Relaxed structures from a DFT study of NbCl5 adsorbed on bare TiN(100)

They can include metastable forms and reference structures, such as a clean host or a free molecule. Learned potentials proposed many of the starting structures, and made any amorphous part.

A slab (Cl5N52NbTi52, net moment 0.8 μB), relaxed in r2SCAN+rVV10 with the first 52 atoms held:
110
Lattice="10.77 0 0 0 10.77 0 0 0 27" pbc="T T F"
N 0 0 5
Ti 2.071 0.414 5
N 4.142 0.828 5
Ti 6.213 1.243 5
N 8.285 1.657 5
Ti 10.356 2.071 5
N 1.657 2.485 5
Ti 3.728 2.9 5
N 5.799 3.314 5
Ti 7.87 3.728 5
N 9.941 4.142 5
Ti 1.243 4.557 5
N 3.314 4.971 5
Ti 5.385 5.385 5
N 7.456 5.799 5
Ti 9.527 6.213 5
N 0.828 6.628 5
Ti 2.9 7.042 5
N 4.971 7.456 5
Ti 7.042 7.87 5
N 9.113 8.285 5
Ti 0.414 8.699 5
N 2.485 9.113 5
Ti 4.557 9.527 5
N 6.628 9.941 5
Ti 8.699 10.356 5
Ti 0 0 7.112
N 2.071 0.414 7.112
Ti 4.142 0.828 7.112
N 6.213 1.243 7.112
Ti 8.285 1.657 7.112
N 10.356 2.071 7.112
Ti 1.657 2.485 7.112
N 3.728 2.9 7.112
Ti 5.799 3.314 7.112
N 7.87 3.728 7.112
Ti 9.941 4.142 7.112
N 1.243 4.557 7.112
Ti 3.314 4.971 7.112
N 5.385 5.385 7.112
Ti 7.456 5.799 7.112
N 9.527 6.213 7.112
Ti 0.828 6.628 7.112
N 2.9 7.042 7.112
Ti 4.971 7.456 7.112
N 7.042 7.87 7.112
Ti 9.113 8.285 7.112
N 0.414 8.699 7.112
Ti 2.485 9.113 7.112
N 4.557 9.527 7.112
Ti 6.628 9.941 7.112
N 8.699 10.356 7.112
N 0 0 9.232
Ti 2.066 0.422 9.217
N 4.141 0.831 9.239
Ti 6.211 1.265 9.217
N 8.281 1.661 9.238
Ti 10.348 2.066 9.217
N 1.661 2.488 9.238
Ti 3.746 2.933 9.216
Ti 7.837 3.746 9.216
N 9.939 4.141 9.239
Ti 1.265 4.559 9.216
Ti 9.505 6.211 9.217
N 0.831 6.628 9.239
Ti 2.933 7.024 9.216
Ti 7.024 7.837 9.216
N 9.109 8.281 9.238
Ti 0.422 8.704 9.217
N 2.488 9.109 9.238
Ti 4.559 9.505 9.217
N 6.628 9.939 9.24
Ti 8.704 10.348 9.217
N 5.794 3.324 9.268
N 3.324 4.975 9.268
N 7.446 5.795 9.268
N 4.975 7.446 9.268
Ti 5.385 5.385 9.442
Ti 0 0 11.23
Ti 4.134 0.82 11.223
Ti 8.297 1.649 11.226
Ti 1.649 2.473 11.226
Ti 9.95 4.134 11.223
Ti 0.82 6.636 11.223
Ti 9.121 8.297 11.226
Ti 2.473 9.121 11.226
Ti 6.636 9.95 11.223
N 6.221 1.208 11.308
N 3.711 2.877 11.316
N 7.893 3.711 11.316
N 1.208 4.549 11.308
N 9.562 6.221 11.308
N 2.877 7.059 11.316
N 7.059 7.893 11.316
N 4.549 9.562 11.308
N 2.069 0.415 11.37
N 10.355 2.069 11.37
Ti 5.807 3.263 11.398
Ti 3.263 4.963 11.398
Ti 7.507 5.807 11.398
Ti 4.963 7.507 11.398
N 0.415 8.701 11.37
N 8.701 10.355 11.37
N 5.385 5.385 11.513
Nb 5.384 5.385 13.69
Cl 5.868 2.953 13.815
Cl 2.952 4.901 13.814
Cl 7.816 5.868 13.815
Cl 4.901 7.817 13.815
Cl 5.383 5.385 16.057

A slab (Cl5N52NbTi52), relaxed in rev-vdW-DF2 with the first 52 atoms held:
110
Lattice="10.7851 0 0 0 10.7851 0 0 0 27.0378" pbc="T T F"
N 0 0 5.007
Ti 2.074 0.415 5.007
N 4.148 0.829 5.007
Ti 6.222 1.245 5.007
N 8.297 1.659 5.007
Ti 10.37 2.074 5.007
N 1.659 2.489 5.007
Ti 3.733 2.904 5.007
N 5.807 3.319 5.007
Ti 7.881 3.733 5.007
N 9.955 4.148 5.007
Ti 1.245 4.563 5.007
N 3.319 4.978 5.007
Ti 5.393 5.393 5.007
N 7.466 5.807 5.007
Ti 9.54 6.222 5.007
N 0.829 6.637 5.007
Ti 2.904 7.052 5.007
N 4.978 7.466 5.007
Ti 7.052 7.881 5.007
N 9.126 8.297 5.007
Ti 0.415 8.711 5.007
N 2.489 9.126 5.007
Ti 4.563 9.54 5.007
N 6.637 9.955 5.007
Ti 8.711 10.37 5.007
Ti 0 0 7.122
N 2.074 0.415 7.122
Ti 4.148 0.829 7.122
N 6.222 1.245 7.122
Ti 8.297 1.659 7.122
N 10.37 2.074 7.122
Ti 1.659 2.489 7.122
N 3.733 2.904 7.122
Ti 5.807 3.319 7.122
N 7.881 3.733 7.122
Ti 9.955 4.148 7.122
N 1.245 4.563 7.122
Ti 3.319 4.978 7.122
N 5.393 5.393 7.122
Ti 7.466 5.807 7.122
N 9.54 6.222 7.122
Ti 0.829 6.637 7.122
N 2.904 7.052 7.122
Ti 4.978 7.466 7.122
N 7.052 7.881 7.122
Ti 9.126 8.297 7.122
N 0.415 8.711 7.122
Ti 2.489 9.126 7.122
N 4.563 9.54 7.122
Ti 6.637 9.955 7.122
N 8.711 10.37 7.122
N 0 0 9.246
Ti 2.071 0.421 9.226
Ti 6.219 1.264 9.224
N 8.294 1.663 9.25
Ti 10.364 2.071 9.226
N 1.663 2.491 9.25
Ti 3.751 2.936 9.23
Ti 7.849 3.751 9.23
Ti 1.264 4.566 9.224
Ti 9.521 6.219 9.225
Ti 2.936 7.034 9.23
Ti 7.034 7.849 9.23
N 9.122 8.294 9.25
Ti 0.421 8.714 9.226
N 2.491 9.122 9.25
Ti 4.566 9.521 9.225
Ti 8.714 10.364 9.226
N 4.147 0.832 9.251
N 5.803 3.328 9.278
N 9.953 4.147 9.251
N 3.328 4.982 9.278
N 7.457 5.803 9.278
N 0.832 6.638 9.251
N 4.982 7.457 9.278
N 6.638 9.953 9.251
Ti 5.392 5.393 9.432
Ti 0 0 11.242
Ti 4.139 0.823 11.235
Ti 8.309 1.65 11.238
Ti 1.65 2.475 11.238
Ti 9.962 4.139 11.235
Ti 0.823 6.646 11.235
Ti 9.135 8.309 11.238
Ti 2.475 9.135 11.238
Ti 6.646 9.962 11.235
N 6.229 1.212 11.325
N 3.716 2.88 11.338
N 7.905 3.716 11.338
N 1.212 4.556 11.325
N 9.573 6.229 11.325
N 2.88 7.069 11.338
N 7.069 7.905 11.338
N 4.556 9.573 11.325
N 2.073 0.415 11.387
N 10.37 2.072 11.387
Ti 5.815 3.279 11.409
Ti 3.279 4.97 11.409
Ti 7.506 5.815 11.409
Ti 4.97 7.506 11.409
N 0.415 8.713 11.387
N 8.712 10.37 11.387
N 5.392 5.392 11.478
Nb 5.392 5.392 13.66
Cl 5.871 2.983 13.837
Cl 2.983 4.913 13.836
Cl 7.801 5.872 13.837
Cl 4.912 7.801 13.837
Cl 5.391 5.392 16.048

A slab (Cl5N52NbTi52, net moment 0.7 μB), relaxed in vdW-DF2 with the first 52 atoms held:
110
Lattice="11.0371 0 0 0 11.0371 0 0 0 27.6696" pbc="T T F"
N 0 0 5.124
Ti 2.122 0.424 5.124
N 4.245 0.849 5.124
Ti 6.367 1.274 5.124
N 8.491 1.698 5.124
Ti 10.613 2.122 5.124
N 1.698 2.547 5.124
Ti 3.821 2.972 5.124
N 5.943 3.396 5.124
Ti 8.065 3.821 5.124
N 10.188 4.245 5.124
Ti 1.274 4.67 5.124
N 3.396 5.094 5.124
Ti 5.519 5.519 5.124
N 7.641 5.943 5.124
Ti 9.763 6.367 5.124
N 0.849 6.792 5.124
Ti 2.972 7.217 5.124
N 5.094 7.641 5.124
Ti 7.217 8.065 5.124
N 9.339 8.491 5.124
Ti 0.424 8.915 5.124
N 2.547 9.339 5.124
Ti 4.67 9.763 5.124
N 6.792 10.188 5.124
Ti 8.915 10.613 5.124
Ti 0 0 7.288
N 2.122 0.424 7.288
Ti 4.245 0.849 7.288
N 6.367 1.274 7.288
Ti 8.491 1.698 7.288
N 10.613 2.122 7.288
Ti 1.698 2.547 7.288
N 3.821 2.972 7.288
Ti 5.943 3.396 7.288
N 8.065 3.821 7.288
Ti 10.188 4.245 7.288
N 1.274 4.67 7.288
Ti 3.396 5.094 7.288
N 5.519 5.519 7.288
Ti 7.641 5.943 7.288
N 9.763 6.367 7.288
Ti 0.849 6.792 7.288
N 2.972 7.217 7.288
Ti 5.094 7.641 7.288
N 7.217 8.065 7.288
Ti 9.339 8.491 7.288
N 0.424 8.915 7.288
Ti 2.547 9.339 7.288
N 4.67 9.763 7.288
Ti 6.792 10.188 7.288
N 8.915 10.613 7.288
Ti 2.117 0.433 9.437
Ti 6.364 1.303 9.446
Ti 10.604 2.117 9.437
Ti 1.303 4.673 9.445
Ti 9.734 6.364 9.446
Ti 0.433 8.92 9.437
Ti 4.673 9.734 9.446
Ti 8.92 10.604 9.437
N 0 0 9.468
N 4.244 0.851 9.476
N 8.487 1.704 9.474
N 1.704 2.55 9.474
Ti 3.847 3.019 9.456
N 5.937 3.411 9.508
Ti 8.018 3.847 9.456
N 10.186 4.244 9.476
N 3.411 5.1 9.508
N 7.626 5.937 9.508
N 0.851 6.793 9.476
Ti 3.019 7.19 9.456
N 5.1 7.626 9.508
Ti 7.19 8.018 9.456
N 9.333 8.487 9.474
N 2.55 9.333 9.474
N 6.793 10.186 9.476
Ti 5.518 5.519 9.732
Ti 0 0 11.508
Ti 4.229 0.829 11.498
Ti 8.513 1.693 11.502
Ti 1.693 2.524 11.502
Ti 10.208 4.229 11.498
Ti 0.829 6.808 11.498
Ti 9.344 8.513 11.502
Ti 2.524 9.344 11.502
Ti 6.808 10.208 11.498
N 2.118 0.423 11.636
N 6.377 1.237 11.581
N 10.614 2.118 11.636
N 3.801 2.943 11.594
N 8.094 3.801 11.594
N 1.237 4.661 11.581
N 9.8 6.376 11.582
N 2.943 7.236 11.594
N 7.236 8.094 11.594
N 0.423 8.919 11.636
N 4.66 9.8 11.581
N 8.919 10.614 11.636
Ti 5.951 3.319 11.698
Ti 3.318 5.086 11.698
Ti 7.718 5.951 11.698
Ti 5.086 7.718 11.698
N 5.518 5.518 11.843
Nb 5.518 5.518 14.069
Cl 6.01 3.025 14.182
Cl 3.025 5.026 14.182
Cl 8.011 6.011 14.183
Cl 5.025 8.011 14.182
Cl 5.517 5.518 16.479
